Relaxed surfaces of BCrV47Ga15C16 (Pm)

Miller indices refer to the conventional cell with roughly a = 11.9 Å, b = 7.9 Å, c = 10.1 Å, beta = 90.0°. A slab's termination, or an adsorbate's site, needn't be the most stable one. Unless it was free, the lattice is the bulk crystal's, which may come from another functional.

A (100) slab (1 B, 16 C, 1 Cr, 15 Ga and 47 V atoms, net moment 0.7 μB), relaxed in r2SCAN with the first 30 atoms held:
80
Lattice="7.8844 0 0 0 10.1059 0 0 0 26.644" pbc="T T F"
Cr 0 5.804 11.84
V 2.306 1.244 11.882
V 5.578 1.244 11.882
Ga 0 2.438 11.875
V 3.942 4.767 11.871
C 1.911 5.112 11.888
C 5.973 5.112 11.888
Ga 3.942 7.595 11.86
V 1.484 8.712 11.852
V 6.4 8.712 11.852
Ga 3.942 2.592 13.303
V 1.625 3.779 13.343
V 6.259 3.779 13.343
V 0 0.366 13.371
V 2.307 6.378 13.397
V 5.578 6.378 13.397
V 3.942 9.654 13.369
C 1.974 10.074 13.365
C 5.91 10.074 13.365
Ga 0 7.562 13.542
V 2.318 1.317 14.845
V 5.567 1.317 14.845
Ga 0 2.485 14.829
V 3.942 4.604 14.843
C 1.976 5.04 14.862
C 5.908 5.04 14.862
V 0 5.41 14.871
Ga 3.942 7.631 14.913
V 1.673 8.84 14.895
V 6.211 8.84 14.895
Ga 0 7.549 7.193
Ga 3.942 2.617 7.35
Ga 3.942 9.126 7.845
Ga 0 0.961 7.857
V 2.568 6.801 7.869
V 5.316 6.801 7.869
V 1.37 3.353 7.955
V 6.514 3.353 7.955
C 1.95 5.123 8.843
C 5.935 5.123 8.843
V 2.468 1.234 8.947
V 5.417 1.234 8.947
V 3.942 4.642 8.934
V 0 5.782 8.993
V 1.356 8.73 9.022
V 6.529 8.73 9.022
V 0 0.458 10.373
V 1.553 3.811 10.403
V 6.331 3.811 10.403
V 2.163 6.463 10.398
V 5.721 6.463 10.398
B 0 7.51 10.438
V 3.942 9.56 10.353
C 1.964 10.047 10.417
C 5.92 10.047 10.417
Ga 3.942 2.641 10.471
C 1.97 0.045 16.349
C 5.914 0.045 16.349
V 0 0.507 16.414
Ga 3.942 2.554 16.401
V 1.64 3.709 16.381
V 6.244 3.709 16.381
V 2.285 6.344 16.395
V 5.6 6.344 16.395
Ga 0 7.538 16.415
V 3.942 9.698 16.419
V 2.267 1.321 17.826
V 5.617 1.321 17.826
V 3.942 4.611 17.778
C 1.976 5.033 17.767
C 5.909 5.033 17.767
V 0 5.448 17.771
V 1.684 8.832 17.799
V 6.201 8.832 17.799
Ga 0 2.641 18.036
Ga 3.942 7.479 17.986
V 0 0.432 19.133
V 3.942 9.668 19.111
C 1.979 0.01 19.256
C 5.906 0.01 19.256

A (100) slab (1 B, 16 C, 1 Cr, 15 Ga and 47 V atoms, net moment 4.6 μB), relaxed in r2SCAN with the first 40 atoms held:
80
Lattice="7.8844 0 0 0 10.1059 0 0 0 25.0545" pbc="T T F"
C 1.971 0.05 10.341
C 5.914 0.05 10.341
V 0 0.459 10.341
Ga 3.942 2.56 10.338
V 1.621 3.73 10.338
V 6.264 3.73 10.338
V 2.305 6.311 10.338
V 5.579 6.311 10.338
Ga 0 7.528 10.341
V 3.942 9.759 10.34
V 3.942 4.601 11.85
C 1.978 5.039 11.839
C 5.907 5.039 11.839
V 0 5.404 11.822
Ga 3.942 7.63 11.788
V 1.67 8.839 11.811
V 6.214 8.839 11.811
V 2.322 1.316 11.861
V 5.563 1.316 11.861
Ga 0 2.484 11.876
Ga 0 7.546 13.166
V 0 0.366 13.334
V 2.319 6.372 13.307
V 5.565 6.372 13.307
V 3.942 9.649 13.335
C 1.974 10.073 13.341
C 5.91 10.073 13.341
Ga 3.942 2.595 13.399
V 1.628 3.78 13.359
V 6.257 3.78 13.359
V 2.304 1.245 14.821
V 5.58 1.245 14.821
Ga 0 2.45 14.827
V 3.942 4.748 14.844
C 1.936 5.108 14.819
C 5.948 5.108 14.819
Ga 3.942 7.593 14.846
V 0 5.764 14.882
V 1.484 8.71 14.853
V 6.4 8.71 14.853
Ga 3.942 2.583 7.232
Ga 0 7.542 7.305
C 2 0.017 7.424
C 5.884 0.017 7.424
V 0 0.318 7.37
V 1.565 3.774 7.372
V 6.319 3.774 7.372
V 2.4 6.332 7.41
V 5.484 6.332 7.41
V 3.942 9.67 7.415
V 2.313 1.351 8.796
V 5.572 1.351 8.796
Ga 0 2.447 8.769
V 3.942 4.62 8.819
V 0 5.453 8.807
V 1.649 8.809 8.838
V 6.235 8.809 8.838
C 1.968 5.031 8.865
C 5.917 5.031 8.865
Ga 3.942 7.654 8.865
V 0 0.479 16.33
Ga 3.942 2.67 16.313
V 1.621 3.812 16.339
V 6.263 3.812 16.339
V 2.163 6.499 16.331
V 5.721 6.499 16.331
B 0 7.401 16.294
V 3.942 9.659 16.331
C 1.94 10.05 16.305
C 5.944 10.05 16.305
V 1.334 8.631 17.527
V 6.551 8.631 17.527
V 2.417 1.261 17.74
V 5.467 1.261 17.74
V 3.942 4.77 17.723
C 1.981 5.149 17.7
C 5.903 5.149 17.7
Cr 0 5.611 17.678
Ga 0 2.506 17.872
Ga 3.942 7.658 17.861
